Relaxed structures: Au3Cr on amorphous HfO2

The learned potential PET-MAD made the oxide and the electrode by melting and quenching. DFT then relaxed the atoms toward forces of 0.1 eV/Å.

A periodic stack of oxide and electrode (Au58Cr19Hf42O84), relaxed in r2SCAN:
203
Lattice="10.5 0 0 0 10.5 0 0 0 27.4137" pbc="T T T"
Hf 1.508 1.397 0.259
Hf 0.159 8.56 0.504
O 8.152 5.214 0.578
Hf 8.05 1.247 0.657
O 10.009 2.059 0.655
O 6.03 2.124 0.824
O 1.425 10.03 1.129
O 9.163 9.919 1.188
O 0.305 4.626 1.266
O 1.669 7.547 1.504
O 6.624 10.238 1.462
O 7.094 7.311 1.565
O 4.152 9.374 1.682
O 5.912 4.64 1.888
O 2.683 5.271 1.891
O 9.748 7.342 1.927
O 1.605 2.249 2.114
O 8.1 2.861 2.103
Hf 8.289 8.682 2.548
Hf 10.132 3.083 2.584
Hf 7.655 5.49 2.605
Hf 0.997 5.954 2.726
Hf 2.465 8.985 2.716
O 4.291 1.354 2.878
Hf 5.885 2.822 2.876
Hf 5.457 10.215 3.159
O 9.527 4.958 3.413
O 1.815 0.099 3.732
Hf 2.636 2.267 3.795
O 6.676 1.317 3.981
O 9.605 1.793 4.016
O 1.312 3.962 3.974
O 6.933 9.18 4.005
O 4.34 3.449 4.128
O 7.929 6.832 4.093
O 1.519 7.576 4.084
O 9.499 9.336 4.104
O 4.099 9.005 4.193
O 7.101 4.098 4.264
Hf 0.176 0.33 4.851
O 4.973 6.129 5.198
Hf 7.836 2.321 5.417
O 1.491 1.894 5.488
Hf 8.852 5.604 5.47
Hf 8.039 9.027 5.73
O 0.419 5.711 5.811
Hf 4.579 7.894 5.797
Hf 4.93 4.261 5.87
O 9.351 3.623 5.975
Hf 0.963 7.676 6.041
Hf 1.081 3.799 6.135
O 8.662 0.469 6.172
O 9.268 7.506 6.214
O 3.014 4.125 6.344
O 6.206 2.754 6.391
O 0.472 9.613 6.445
O 6.228 8.745 6.474
O 2.817 7.756 6.66
Au 6.912 5.779 7.574
Cr 9.931 0.155 7.842
Au 9.1 4.945 8.943
Au 9.79 7.555 8.894
Au 1.391 1.645 8.955
Au 1.978 6.918 8.991
Au 7.052 8.428 9.01
Au 6.802 0.657 9.069
Au 4.106 1.212 9.081
Au 6.577 3.436 9.147
Au 1.222 4.282 9.085
Au 9.176 2.278 9.165
Au 3.922 3.887 9.181
Au 4.796 6.471 9.246
Cr 9.288 10.064 9.299
Au 4.277 9.087 9.511
Au 1.524 9.532 9.511
Cr 0.262 6.18 10.912
Au 8.054 6.734 11.038
Au 2.89 5.553 11.325
Au 5.867 5.045 11.534
Au 6.374 9.626 11.518
Au 6.289 2.069 11.615
Au 3.433 2.154 11.624
Au 8.737 3.924 11.562
Au 8.843 0.971 11.727
Au 9.86 8.817 11.728
Au 1.083 0.667 11.849
Au 0.967 3.661 12.017
Cr 4.711 7.514 12.036
Au 3.438 9.768 12.561
Au 1.597 7.576 12.755
Au 9.687 6.102 13.266
Au 3.991 4.191 13.509
Cr 4.102 6.957 13.519
Au 6.898 6.923 13.582
Cr 7.976 9.553 13.645
Cr 4.9 1.281 13.735
Au 6.825 3.768 13.838
Cr 7.283 1.002 14.029
Cr 5.787 9.406 14.056
Au 2.179 1.963 14.193
Au 9.588 3.47 14.217
Au 10.033 0.71 14.323
Au 10.007 8.251 14.91
Cr 4.991 2.268 15.302
Au 2.21 7.73 15.479
Au 3.448 10.341 15.481
Au 0.64 5.444 15.694
Cr 6.098 0.24 15.833
Au 5.493 5.31 15.753
Au 8.317 5.676 15.805
Cr 7.499 8.485 15.804
Au 4.901 8.023 16.049
Au 3.035 4.012 16.125
Au 7.63 2.487 16.208
Cr 8.286 10.182 16.206
Au 0.55 2.535 16.323
Au 0.884 10.115 16.429
Cr 2.826 1.715 17.599
Au 6.946 6.729 18.044
Au 5.426 1.548 18.189
Cr 9.763 6.159 18.186
Au 1.378 7.97 18.258
Au 9.259 8.907 18.276
Cr 6.155 9.363 18.259
Au 8.152 1.034 18.548
Au 7.572 4.086 18.506
Au 4.76 4.335 18.504
Au 2.001 5.299 18.457
Au 4.11 7.128 18.523
Au 3.475 9.848 18.477
Au 0.465 0.834 18.826
Au 10.329 3.546 18.753
Cr 2.558 2.717 18.925
Cr 6.798 8.824 19.701
Cr 9.241 6.173 19.79
O 2.927 1.977 20.734
O 0.506 6.494 20.868
O 8.647 7.943 20.86
O 5.675 7.759 21.122
O 9.274 4.511 21.211
Hf 2.016 0.18 21.282
O 7.669 1.943 21.295
Hf 7.35 3.958 21.357
O 6.942 9.97 21.378
O 10.466 10.162 21.417
O 2.141 8.67 21.467
O 5.382 3.139 21.577
O 4.139 10.329 21.605
Hf 0.594 4.81 21.916
Hf 0.009 8.11 21.885
Hf 5.747 1.108 22.003
Hf 8.693 0.376 22.077
O 2.816 5.041 22.116
Hf 4.118 8.426 22.094
Hf 3.434 3.142 22.259
O 6.911 5.737 22.322
Hf 7.342 7.762 22.446
O 1.202 2.924 22.459
O 9.235 6.913 23.101
O 1.932 0.421 23.311
O 7.777 3.659 23.386
O 8.394 9.33 23.429
O 4.42 1.755 23.477
O 7.02 0.923 23.593
O 9.616 1.338 23.593
O 0.844 5.611 23.737
O 5.458 8.912 23.651
O 0.583 8.457 23.782
O 3.166 7.724 23.862
O 4.867 5.788 23.986
Hf 2.835 5.583 24.141
Hf 0.881 2.052 24.277
Hf 6.842 5.239 24.311
O 2.887 3.484 24.412
O 7.003 7.353 24.61
Hf 8.12 2.272 24.82
Hf 1.987 9.393 24.87
Hf 7.053 9.749 24.926
Hf 10.173 6.955 24.973
O 9.954 3.175 25.147
O 6.105 3.39 25.254
Hf 4.828 7.482 25.299
Hf 4.384 2.317 25.488
O 8.592 5.54 25.546
O 5.601 0.647 25.72
O 1.136 0.592 25.752
O 3.26 6.218 26.048
O 3.697 9.097 26.045
O 8.169 0.514 26.082
O 1.06 8.235 26.158
O 0.6 5.685 26.366
O 5.971 5.877 26.38
O 9.096 8.065 26.431
O 6.163 8.654 26.562
O 1.491 3.219 26.747
O 7.992 2.994 26.77
Hf 9.812 4.2 26.908
O 4.188 3.816 26.997
Hf 7.546 6.974 27.02
O 3.477 1.185 27.052
Hf 6.229 4.016 27.394
Hf 2.438 4.91 27.406
Hf 4.854 10.181 27.36

A periodic stack of oxide and electrode (Au58Cr19Hf42O84), relaxed in r2SCAN:
203
Lattice="10.5 0 0 0 10.5 0 0 0 27.4208" pbc="T T T"
O 7.069 1.103 0.08
O 3.513 4.061 0.088
O 9.738 0.351 0.234
Hf 2.934 2.032 0.317
O 1.675 6.07 0.49
Hf 5.494 0.015 0.719
Hf 6.637 3.013 0.745
O 8.607 3.586 0.661
Hf 5.979 7.162 0.692
O 1.533 8.626 1.015
O 4.376 8.769 0.97
O 4.177 6.334 1.12
O 7.008 8.992 1.143
O 4.805 2.005 1.348
O 9.867 5.622 1.352
O 9.593 8.406 1.41
O 2.314 0.641 1.685
Hf 0.07 3.743 1.772
Hf 0.271 10.165 1.818
O 7.462 6.406 1.896
O 2.133 3.208 2.028
Hf 0.607 7.037 2.13
O 5.734 4.287 2.239
Hf 3.758 4.599 2.207
O 10.487 1.779 2.426
O 5.507 0.026 2.743
O 7.232 2.34 2.723
Hf 8.027 8.321 2.907
O 8.899 10.282 2.891
O 1.007 5.189 3.229
O 2.436 7.66 3.24
Hf 4.037 9.071 3.203
O 5.685 7.976 3.405
Hf 2.134 1.648 3.51
Hf 7.345 4.757 3.456
O 9.216 3.795 3.631
O 9.732 7.434 3.731
Hf 8.877 1.557 3.807
O 3.793 3.002 3.832
O 1.082 10.24 3.783
Hf 5.551 1.803 3.864
O 3.841 5.529 3.923
O 3.701 0.435 4.276
O 7.441 6.382 4.561
O 0.937 2.499 4.83
O 6.145 3.869 4.78
O 7.753 8.867 4.854
O 7.136 1.158 4.988
Hf 0.506 4.396 5.012
Hf 2.764 6.859 5.116
O 3.895 8.565 5.25
O 9.537 0.671 5.523
Hf 5.946 7.693 5.535
Hf 4.303 4.183 5.585
O 1.007 7.713 5.695
Hf 0.609 9.744 5.686
O 2.272 4.909 5.833
Hf 9.107 7.172 5.766
O 4.603 2.084 6.046
O 9.715 5.341 6.119
O 4.672 6.19 6.113
Hf 7.86 10.243 6.341
Hf 4.043 0.212 6.359
O 5.834 9.698 6.354
O 2.095 0.029 6.597
O 9.498 8.981 6.73
O 7.382 7.366 6.903
Au 8.311 1.786 8.812
Au 4.463 4.104 8.764
Au 4.427 6.843 8.982
Au 0.513 1.773 9.099
Au 7.073 4.3 9.07
Au 9.721 4.328 9.092
Au 7.089 7.038 9.101
Au 1.814 7.074 9.06
Au 4.258 9.678 9.055
Au 3.197 1.681 9.241
Au 1.87 4.301 9.229
Au 7.01 9.887 9.206
Au 9.692 7.046 9.327
Au 9.671 9.84 9.328
Au 5.809 1.838 10.043
Au 1.735 9.744 9.988
Au 5.578 8.4 11.093
Cr 6.666 5.967 11.449
Au 10.232 2.964 11.497
Au 3.291 6.129 11.521
Au 0.751 7.401 11.62
Au 7.489 3.361 11.745
Cr 8.843 5.795 11.706
Au 2.451 3.383 11.85
Au 9.336 9.347 12.064
Au 6.964 0.257 12.192
Au 3.267 9.128 12.364
Au 1.294 0.759 12.499
Au 4.414 1.379 12.533
Au 5.003 4.17 12.707
Cr 7.364 7.743 12.783
Cr 7.532 5.666 13.549
Au 9.116 1.381 13.597
Au 1.504 5.646 13.596
Au 5.003 6.804 13.613
Cr 9.404 7.055 13.626
Au 9.676 4.136 13.837
Cr 1.269 8.523 13.903
Au 5.424 9.542 14.193
Au 6.92 3 14.441
Cr 0.081 9.727 14.416
Au 2.997 3.094 14.546
Cr 2.917 0.167 14.605
Cr 8.073 9.15 14.651
Cr 7.104 7.724 15.225
Cr 4.676 1.305 15.41
Au 0.72 1.613 15.445
Cr 3.262 8.509 15.376
Au 3.391 5.764 15.675
Au 7.315 0.812 15.894
Au 6.202 5.146 15.938
Au 8.926 5.793 15.923
Au 0.873 4.274 16.053
Au 0.885 7.142 16.089
Cr 1.713 9.799 16.3
Cr 4.351 9.958 16.709
Au 9.561 9.166 16.813
Cr 3.035 1.185 16.939
Au 4.309 3.437 17.069
Au 5.107 7.422 17.159
Au 6.943 9.319 17.803
Au 7.461 3.577 18.051
Au 2.552 8.098 18.088
Au 5.654 1.365 18.281
Au 1.071 2.614 18.343
Au 7.724 6.625 18.311
Au 9.965 4.912 18.364
Au 8.567 1.091 18.482
Au 2.398 5.107 18.458
Au 0.588 0.023 18.825
Au 5.308 5.206 18.878
Cr 10.354 7.791 19.201
Cr 3.423 10.475 19.155
Cr 9.069 8.849 19.538
Cr 4.787 9.42 19.476
Au 3.821 6.962 20.263
O 10.395 6.434 20.597
O 3.157 1.124 20.654
Au 1.804 8.801 20.697
O 7.44 4.473 20.858
O 7.934 8.192 21.021
Hf 8.369 6.189 21.13
Hf 1.483 2.253 21.175
O 5.525 9.982 21.246
O 1.852 4.156 21.58
O 10.199 2.004 21.843
Hf 4.42 0.919 22.212
O 4.815 3.004 22.166
Hf 1.103 6.032 22.209
Hf 6.451 4.186 22.518
Hf 7.053 9.265 22.492
O 9.073 10.014 22.569
O 9.608 5.75 22.747
O 7.009 6.14 22.737
O 3.129 6.082 22.8
O 2.514 1.968 22.979
O 3.218 9.743 23.088
O 6.889 0.708 23.251
Hf 8.989 1.411 23.285
Hf 3.212 3.976 23.28
O 7.939 3.231 23.38
O 1.156 7.757 23.405
O 5.44 8.158 23.561
Hf 3.411 7.831 23.852
O 1.14 4.821 24.04
O 5.088 4.834 24.05
O 8.106 8.28 24.038
Hf 10.146 8.956 24.027
O 4.617 1.098 24.242
Hf 9.46 4.548 24.306
O 0.559 0.235 24.39
O 10.052 2.683 24.64
Hf 6.768 6.983 24.7
Hf 2.871 0.297 24.867
O 3.088 3.56 25.23
O 7.796 5.271 25.203
O 8.531 0.658 25.31
Hf 6.334 1.036 25.359
O 2.892 6.333 25.623
O 2.991 8.895 25.588
O 9.916 8.703 25.921
Hf 4.845 4.695 26.041
Hf 10.425 1.407 26.107
O 5.951 2.941 26.115
O 10.138 5.294 26.084
O 5.258 6.841 26.126
O 6.392 9.672 26.107
Hf 1.641 4.837 26.163
O 1.805 0.935 26.444
O 4.242 0.738 26.641
O 7.701 7.374 26.716
Hf 8.353 9.426 26.925
O 0.812 3.1 27.252
Hf 8.489 5.552 27.296
Hf 2.916 7.626 27.343
O 6.428 5.031 27.407

A periodic stack of oxide and electrode (Au58Cr19Hf42O84), relaxed in r2SCAN:
203
Lattice="10.5 0 0 0 10.5 0 0 0 27.4338" pbc="T T T"
O 5.299 3.763 0.031
Hf 0.985 0.638 0.268
O 0.455 9.207 0.333
O 9.185 0.679 0.504
Hf 4.623 5.791 0.493
O 2.869 7.598 0.489
Hf 7.695 3.895 0.666
O 6.802 5.662 0.747
O 9.095 7.47 0.746
O 7.188 9.316 0.7
Hf 3.685 2.868 1.103
O 5.203 1.206 1.196
Hf 0.866 7.451 1.27
O 5.199 7.413 1.647
O 1.752 3.47 1.655
O 9.573 3.604 1.727
Hf 7.251 7.499 1.688
O 2.429 10.348 1.656
Hf 4.003 9.107 1.771
O 4.157 4.707 2.102
O 7.234 2.64 2.162
O 0.518 1.115 2.263
Hf 9.048 1.556 2.383
O 0.565 5.984 2.671
O 10.496 8.525 2.953
Hf 5.86 1.419 3.144
O 3.993 2.377 3.103
O 2.59 8.215 3.088
O 7.673 0.38 3.215
Hf 0.612 3.976 3.366
O 7.704 5.907 3.409
O 7.16 8.364 3.438
O 4.831 10.013 3.397
Hf 1.219 10.09 3.429
O 9.357 2.672 4.081
Hf 4.248 4.221 4.072
O 2.379 4.905 4.288
Hf 9.996 6.977 4.287
O 6.132 3.233 4.41
O 10.002 0.154 4.519
O 4.803 6.135 4.483
Hf 8.015 4.232 4.64
Hf 2.764 6.948 4.628
O 9.907 5.004 4.764
O 2.568 0.175 4.874
O 1.16 2.625 4.878
Hf 7.899 9.742 4.934
Hf 6.626 6.965 4.955
O 6.154 0.761 5.206
O 1.017 7.336 5.375
O 8.627 7.893 5.391
Hf 4.501 9.815 5.446
O 6.236 8.781 5.819
Hf 9.799 1.659 5.905
O 4.094 3.192 5.895
O 3.641 8.138 5.877
O 7.176 5.387 5.98
Hf 2.516 1.841 6.062
O 7.97 2.741 6.19
Hf 5.918 2.337 6.404
O 8.619 0.148 6.632
O 4.252 0.8 6.849
O 0.907 1.269 7.11
Cr 8.589 10.084 8.505
Au 10.055 5.137 8.608
Cr 3.527 0.7 8.704
Au 3.373 8.503 8.683
Cr 1.858 1.03 8.839
Au 8.19 2.799 8.773
Au 2.691 3.631 8.807
Au 4.625 5.962 8.838
Au 7.272 5.474 8.94
Au 9.004 7.557 8.978
Au 6.274 8.342 8.953
Au 0.729 9.128 9.031
Au 5.442 3.267 9.063
Au 6.277 0.645 9.34
Au 1.991 6.2 9.537
Cr 9.184 0.536 9.785
Au 0.168 2.848 9.849
Au 4.346 9.769 10.948
Au 3.72 1.909 11.088
Cr 7.888 9.11 11.127
Cr 3.87 4.748 11.177
Au 0.937 0.581 11.335
Au 7.393 3.641 11.312
Cr 9.536 8.814 11.332
Au 5.248 7.231 11.502
Au 0.165 5.986 11.593
Au 7.908 6.37 11.635
Au 1.838 8.405 11.562
Cr 1.897 3.725 11.664
Cr 2.78 6.014 12.303
Au 8.256 0.989 12.369
Au 9.829 3.259 12.521
Au 5.845 2.223 13.046
Au 5.735 5.099 13.078
Au 6.138 9.776 13.086
Cr 3.383 3.545 13.205
Cr 3.69 0.549 13.424
Cr 1.478 4.684 13.602
Au 3.741 8.334 13.587
Au 10.366 9.894 13.673
Au 1.38 1.843 13.787
Au 8.252 8.012 13.831
Au 9.375 5.529 14.022
Au 1.114 7.384 14.23
Au 7.979 2.747 14.811
Cr 3.953 1.347 14.903
Au 3.524 5.923 14.919
Au 7.956 10.402 15.227
Au 2.083 9.908 15.417
Au 5.24 3.769 15.471
Au 5.167 9.456 15.666
Au 2.427 3.496 15.826
Au 7.442 5.365 15.942
Au 10.312 1.105 16.026
Au 10.198 3.924 16.07
Cr 10.045 8.474 16.345
Cr 10.005 6.79 16.417
Au 6.097 1.447 16.59
Au 7.398 8.015 16.68
Au 2.299 7.488 16.902
Au 3.754 0.243 17.749
Au 4.488 5.486 17.675
Cr 4.149 2.822 17.93
Au 1.57 2.129 18.142
Au 1.619 4.944 18.063
Au 4.699 8.149 18.059
Au 1.192 9.817 18.226
Au 8.965 10.344 18.174
Au 9.316 2.503 18.429
Au 6.863 4.011 18.38
Au 9.404 5.169 18.824
Cr 0.493 7.304 18.855
Cr 9.38 7.886 19.061
Au 6.872 6.581 19.158
Au 6.808 1.472 19.278
Au 6.765 9.298 19.41
Cr 4.576 3.281 19.485
O 1.352 7.069 20.624
O 3.725 4.795 20.677
O 1.666 0.113 20.767
O 4.183 2.048 20.948
Hf 1.832 5.12 20.9
O 9.27 8.345 21.002
O 1.253 3.209 21.407
Hf 0.808 8.911 21.413
O 4.66 7.663 21.526
Hf 5.241 5.752 21.633
Hf 2.426 1.573 21.748
O 7.898 1.317 21.918
O 6.228 3.785 21.854
Hf 8.11 9.85 22.035
Hf 5.916 1.706 22.125
O 9.524 4.724 22.221
O 6.03 10.136 22.234
Hf 9.05 6.78 22.463
O 7.044 6.015 22.58
Hf 4.329 9.161 22.71
O 10.114 9.995 22.848
O 1.925 5.175 22.933
O 2.281 9.118 22.855
O 3.91 0.834 23.146
O 0.239 7.551 23.051
Hf 7.728 4.086 23.252
O 7.746 8.256 23.293
Hf 0.488 3.682 23.379
O 4.552 5.828 23.495
O 1.584 1.941 23.662
O 6.626 2.384 23.935
O 9.262 2.886 24.176
O 8.807 5.875 24.315
Hf 0.722 9.058 24.408
Hf 6.41 6.908 24.475
O 4.962 8.504 24.456
O 3.797 3.392 24.805
Hf 2.935 5.397 24.782
O 6.635 4.807 24.91
Hf 3.068 1.413 25.013
O 2.152 7.276 25.042
O 1.129 4.36 25.188
Hf 5.651 3.164 25.507
O 2.419 9.976 25.477
O 9.946 8.066 25.586
O 10.353 0.089 25.683
O 4.981 1.183 25.698
Hf 9.044 1.678 25.775
O 7.757 10.497 25.773
O 4.627 6.482 25.984
Hf 3.541 8.302 26.027
O 7.411 7.433 26.114
Hf 9.127 6.325 26.217
O 9.085 4.372 26.738
O 0.173 2.328 26.784
O 7.288 2.337 26.751
Hf 8.969 9.279 26.953
Hf 6.173 0.292 27.07
O 2.659 1.794 27.059
O 2.912 4.739 27.089
Hf 0.889 4.148 27.29
O 0.477 6.107 27.269
O 4.649 9.47 27.281

A periodic stack of oxide and electrode (Au58Cr19Hf42O84), relaxed in r2SCAN:
203
Lattice="10.5 0 0 0 10.5 0 0 0 27.2035" pbc="T T T"
Hf 5.324 2.189 0.031
Hf 8.424 9.508 0.139
Hf 5.311 7.112 0.259
O 1.625 0.551 0.713
O 9.689 8.035 0.786
O 4.19 0.663 0.867
O 1.197 5.459 0.892
O 6.679 8.869 0.851
O 4.745 3.663 1.221
O 1.756 8.264 1.215
O 6.727 1.265 1.252
O 6.748 5.951 1.337
O 3.657 6.111 1.343
O 4.22 8.642 1.421
O 9.229 5.148 1.544
O 2.325 3.271 1.749
O 10.141 2.512 1.751
O 9.332 10.383 1.753
Hf 5.568 10.163 2.229
Hf 0.442 4.296 2.36
Hf 2.493 1.2 2.499
Hf 8.306 1.7 2.529
Hf 10.411 8.708 2.618
Hf 3.839 4.403 2.84
O 7.498 3.485 2.879
Hf 3.133 7.644 2.89
Hf 7.841 5.484 3.072
O 8.85 7.388 3.215
O 1.071 7.099 3.315
O 1.454 10.072 3.26
O 4.149 0.624 3.422
O 7.108 0.341 3.552
O 4.388 6.16 3.673
O 4.908 8.774 3.745
O 1.925 4.691 3.809
O 1.686 2.012 4.143
O 9.656 4.604 4.09
O 9.364 1.592 4.449
O 4.363 3.378 4.44
O 9.73 9.456 4.462
O 7.048 6.379 4.743
O 2.745 7.735 5.006
Hf 0.687 0.34 5.124
Hf 8.45 7.837 5.125
Hf 1.291 6.269 5.202
Hf 4.49 9.877 5.374
Hf 7.662 0.543 5.503
Hf 2.353 3.371 5.639
Hf 9.477 3.298 5.668
Hf 4.757 6.458 5.666
O 7.153 9.161 5.737
O 2.544 10.291 5.836
O 5.699 0.889 5.905
O 7.549 2.702 5.86
O 3.036 5.362 5.99
O 10.115 7.151 6.032
Hf 5.47 3.018 6.183
O 0.631 4.551 6.273
O 0.638 2.124 6.356
O 5.656 4.938 6.489
O 4.657 8.278 6.552
O 3.643 2.562 6.807
Cr 2.202 8.594 6.8
Cr 0.565 8.309 7.282
Au 9.526 10.442 7.573
Cr 0.622 4.235 8.23
Cr 0.529 2.545 8.299
Au 8.535 3.796 8.532
Au 1.971 6.589 8.745
Au 7.439 1.251 8.928
Au 5.881 3.654 9.11
Au 4.605 6.298 9.075
Au 7.25 6.276 9.238
Au 7.432 9.005 9.188
Au 3.112 3.956 9.304
Au 4.768 9.015 9.284
Au 2.121 9.412 9.315
Au 4.744 1.215 9.437
Au 9.882 6.24 9.482
Au 10.006 8.926 9.887
Au 2.093 1.554 10.132
Au 9.882 1.123 10.424
Au 0.042 3.72 10.887
Au 2.049 5.577 11.377
Au 5.349 5.084 11.494
Au 4.008 7.501 11.718
Au 6.185 9.234 11.827
Au 3.488 10.272 11.798
Au 7.484 1.245 11.872
Au 1.266 8.402 11.945
Au 4.873 2.232 12.068
Au 7.842 3.973 12.077
Au 9.861 6.199 12.306
Cr 8.83 9.03 12.347
Cr 7.31 6.725 12.42
Au 2.035 1.989 12.977
Au 9.973 0.888 13.281
Au 3.472 4.347 13.446
Au 10.149 3.659 13.73
Cr 9.605 8.457 13.76
Cr 6.831 7.777 13.928
Cr 6.166 5.006 14.011
Au 1.558 6.59 13.999
Au 1.83 9.806 14.217
Cr 8.103 5.472 14.343
Au 4.323 7.04 14.376
Au 4.628 9.947 14.375
Au 7.436 10.4 14.368
Au 4.833 2.17 14.844
Au 7.591 2.756 14.776
Au 1.643 4.189 15.519
Cr 6.481 6.176 15.697
Au 2.22 1.542 15.761
Au 10.094 10.285 15.8
Au 10.216 5.998 15.983
Au 4.415 4.638 16.141
Au 8.315 8.048 16.16
Au 2.519 7.785 16.281
Au 5.588 8.598 16.554
Au 6.529 0.888 16.766
Au 8.059 4.634 16.997
Cr 0.167 8.214 17.431
Au 1.977 10.088 17.798
Au 4.007 1.422 17.92
Au 0.324 1.746 17.968
Cr 5.824 3.371 18.047
Au 2.501 3.646 18.118
Cr 8.25 2.304 18.233
Au 8.76 10.102 18.26
Au 10.251 4.386 18.556
Au 1.785 6.253 18.572
Au 7.007 6.838 18.601
Cr 9.82 7.402 18.639
Au 3.858 8.274 18.694
Au 4.465 5.595 18.813
Cr 6.258 9.56 19.023
Cr 6.721 4.156 19.285
Cr 6.01 0.712 19.422
Cr 8.559 1.776 19.85
Hf 0.44 10.054 20.181
O 10.432 8.109 20.395
O 0.874 1.599 20.834
O 4.573 0.635 20.949
O 2.322 9.835 20.967
O 7.077 1.242 21.051
O 6.358 8.986 21.09
O 3.74 3.268 21.154
O 6.461 4.026 21.246
O 8.628 5.864 21.197
Hf 4.208 9.037 21.285
Hf 2.748 1.458 21.449
O 9.166 2.945 21.388
Hf 6.86 7.012 21.419
O 9.518 0.065 21.559
Hf 3.537 5.274 21.566
O 4.773 7.001 21.641
O 1.705 5.881 21.806
Hf 10.462 6.858 21.963
Hf 5.535 2.307 22.095
Hf 8.159 4.338 22.427
O 8.405 8.038 22.496
Hf 7.672 10.07 22.453
Hf 10.208 1.787 22.684
O 5.985 0.504 23.123
O 1.588 0.763 23.075
O 3.804 1.905 23.235
O 0.624 8.271 23.19
O 6.866 5.904 23.334
O 3.664 9.188 23.303
O 4.202 4.882 23.389
O 1.128 3.231 23.632
O 9.629 5.758 23.573
O 6.572 3.202 23.721
O 8.625 0.841 23.758
O 9.142 3.262 23.92
O 6.72 8.785 24.15
Hf 1.771 9.516 24.117
Hf 8.197 7.325 24.506
Hf 2.437 2.048 24.737
Hf 5.609 4.878 24.704
Hf 5.16 9.962 24.653
Hf 0.106 4.454 24.987
Hf 7.884 2.118 25.186
O 0.783 0.803 25.328
O 3.276 0.199 25.418
O 8.995 8.707 25.604
O 6.154 0.989 25.716
O 1.65 5.668 25.66
O 3.908 3.065 25.9
O 6.888 6.392 25.913
O 1.674 8.545 25.9
O 9.505 6.053 26.066
O 4.458 5.675 26.207
O 4.615 8.584 26.163
O 1.378 3.174 26.292
O 6.712 3.639 26.315
O 9.297 3.432 26.351
O 8.812 0.91 26.578
Hf 2.881 4.611 27.043
Hf 0.675 7.096 26.963
Hf 0.151 1.666 27.05
Hf 8.063 5.066 27.131
Hf 2.97 9.551 27.193
